Relaxed structures: NbW4Si10

The amount of As in NbW4Si10 was varied, by putting it in place of one Si atom (site 3 of 5) in cells of 30 and 15 atoms. In each cell the atoms and the lattice relaxed.

NbW4Si10 (I4/mmm), relaxed in PBEsol (VASP):
{"group": "I4/mmm", "cell": {"a": 3.211, "c": 39.497}, "sites": [["Nb", "2a", 0, 0, 0], ["Si", "4e", 0, 0, 0.068], ["Si", "4e", 0, 0, 0.134], ["Si", "4e", 0, 0, 0.2667], ["Si", "4e", 0, 0, 0.3325], ["Si", "4e", 0, 0, 0.4655], ["W", "4e", 0, 0, 0.2005], ["W", "4e", 0, 0, 0.3983]]}

NbW4Si10 (I4/mmm), relaxed in BEEF-vdW (VASP):
{"group": "I4/mmm", "cell": {"a": 3.23, "c": 39.714}, "sites": [["Nb", "2a", 0, 0, 0], ["Si", "4e", 0, 0, 0.0679], ["Si", "4e", 0, 0, 0.1341], ["Si", "4e", 0, 0, 0.2667], ["Si", "4e", 0, 0, 0.3325], ["Si", "4e", 0, 0, 0.4654], ["W", "4e", 0, 0, 0.2005], ["W", "4e", 0, 0, 0.3983]]}

As substituting for Si (site 3 of 5) in NbW4Si10 (I4/mmm), 5% As, relaxed in r2SCAN (VASP):
30
Lattice="-3.2329 3.2329 0 -3.2335 -3.2335 0 -1.6167 -1.6167 19.7294" pbc="T T T"
Nb -3.233 0 0.002
Nb 0 0 0.003
Si -4.85 -1.617 1.351
Si -1.617 -1.617 1.351
Si -3.233 -3.233 2.673
Si -3.233 0 2.674
W -4.85 -1.617 4.014
W -1.617 -1.617 4.014
Si -3.233 -3.233 5.261
Si -3.233 0 5.261
Si -4.85 -1.617 6.581
Si -1.617 -1.617 6.581
W -3.233 -3.233 7.894
W -3.233 0 7.919
Si -4.85 -1.617 9.138
Si -1.617 -1.617 9.138
As -3.233 -3.233 10.547
Si -3.233 0 10.542
W -4.85 -1.617 11.821
W -1.617 -1.617 11.821
Si -3.233 0 13.132
Si -3.233 -3.233 13.2
Si -4.85 -1.617 14.476
Si -1.617 -1.617 14.476
W -3.233 -3.233 15.728
W -3.233 0 15.713
Si -4.85 -1.617 17.064
Si -1.617 -1.617 17.064
Si -3.233 -3.233 18.39
Si -3.233 0 18.385

As substituting for Si (site 3 of 5) in NbW4Si10 (I4/mmm), 5% As, relaxed in PBEsol (VASP):
30
Lattice="-3.2216 3.2216 0 -3.2223 -3.2223 0 -1.6111 -1.6111 19.7567" pbc="T T T"
Nb -3.222 0 0.002
Nb 0 0 0.003
Si -4.833 -1.611 1.351
Si -1.611 -1.611 1.352
Si -3.222 -3.222 2.671
Si -3.222 0 2.672
W -4.833 -1.611 4.016
W -1.611 -1.611 4.016
Si -3.222 -3.222 5.271
Si -3.222 0 5.27
Si -4.833 -1.611 6.589
Si -1.611 -1.611 6.589
W -3.222 -3.222 7.904
W -3.222 0 7.928
Si -4.833 -1.611 9.156
Si -1.611 -1.611 9.156
As -3.222 -3.222 10.556
Si -3.222 0 10.552
W -4.833 -1.611 11.838
W -1.611 -1.611 11.838
Si -3.222 -3.222 13.215
Si -3.222 0 13.155
Si -4.833 -1.611 14.494
Si -1.611 -1.611 14.494
W -3.222 0 15.74
W -3.222 -3.222 15.753
Si -4.833 -1.611 17.093
Si -1.611 -1.611 17.093
Si -3.222 -3.222 18.417
Si -3.222 0 18.412

As substituting for Si (site 3 of 5) in NbW4Si10 (I4/mmm), 5% As, relaxed in BEEF-vdW (VASP):
30
Lattice="-3.2412 3.2412 0 -3.242 -3.242 0 -1.621 -1.621 19.8773" pbc="T T T"
Nb -3.242 0 0.003
Nb 0 0 0.004
Si -4.863 -1.621 1.365
Si -1.621 -1.621 1.365
Si -3.242 -3.242 2.685
Si -3.242 0 2.685
W -4.863 -1.621 4.04
W -1.621 -1.621 4.039
Si -3.242 -3.242 5.304
Si -3.242 0 5.304
Si -4.863 -1.621 6.625
Si -1.621 -1.621 6.625
W -3.242 -3.242 7.947
W -3.242 0 7.975
Si -4.863 -1.621 9.21
Si -1.621 -1.621 9.21
As -3.242 -3.242 10.618
Si -3.242 0 10.615
W -4.863 -1.621 11.915
W -1.621 -1.621 11.915
Si -3.242 0 13.241
Si -3.242 -3.242 13.301
Si -4.863 -1.621 14.581
Si -1.621 -1.621 14.581
W -3.242 0 15.838
W -3.242 -3.242 15.85
Si -4.863 -1.621 17.201
Si -1.621 -1.621 17.201
Si -3.242 -3.242 18.525
Si -3.242 0 18.519

As substituting for Si (site 3 of 5) in NbW4Si10 (I4/mmm), 10% As, relaxed in r2SCAN (VASP):
15
Lattice="0 -3.2364 0 -3.2364 0 0 1.6182 -1.6182 -19.8734" pbc="T T T"
Nb -1.618 -1.618 -19.862
Si 0 -3.236 -18.512
Si -1.618 -1.618 -17.197
W 0 -3.236 -15.846
Si -1.618 -1.618 -14.607
Si 0 -3.236 -13.295
W -1.618 -1.618 -11.945
Si 0 -3.236 -10.747
As -1.618 -1.618 -9.256
W 0 -3.236 -7.922
Si -1.618 -1.618 -6.539
Si 0 -3.236 -5.253
W -1.618 -1.618 -4.006
Si 0 -3.236 -2.659
Si -1.618 -1.618 -1.342

As substituting for Si (site 3 of 5) in NbW4Si10 (I4/mmm), 10% As, relaxed in PBEsol (VASP):
15
Lattice="0 -3.2246 0 -3.2246 0 0 1.6123 -1.6123 -19.8933" pbc="T T T"
Nb -1.612 -1.612 -19.882
Si 0 -3.225 -18.531
Si -1.612 -1.612 -17.217
W 0 -3.225 -15.865
Si -1.612 -1.612 -14.618
Si 0 -3.225 -13.306
W -1.612 -1.612 -11.957
Si 0 -3.225 -10.747
As -1.612 -1.612 -9.27
W 0 -3.225 -7.931
Si -1.612 -1.612 -6.551
Si 0 -3.225 -5.262
W -1.612 -1.612 -4.008
Si 0 -3.225 -2.659
Si -1.612 -1.612 -1.343

As substituting for Si (site 3 of 5) in NbW4Si10 (I4/mmm), 10% As, relaxed in BEEF-vdW (VASP):
15
Lattice="0 -3.2452 0 -3.2452 0 0 1.6226 -1.6226 -20.026" pbc="T T T"
Nb -1.623 -1.623 -20.014
Si 0 -3.245 -18.651
Si -1.623 -1.623 -17.336
W 0 -3.245 -15.974
Si -1.623 -1.623 -14.717
Si 0 -3.245 -13.404
W -1.623 -1.623 -12.046
Si 0 -3.245 -10.829
As -1.623 -1.623 -9.332
W 0 -3.245 -7.97
Si -1.623 -1.623 -6.585
Si 0 -3.245 -5.294
W -1.623 -1.623 -4.029
Si 0 -3.245 -2.672
Si -1.623 -1.623 -1.355
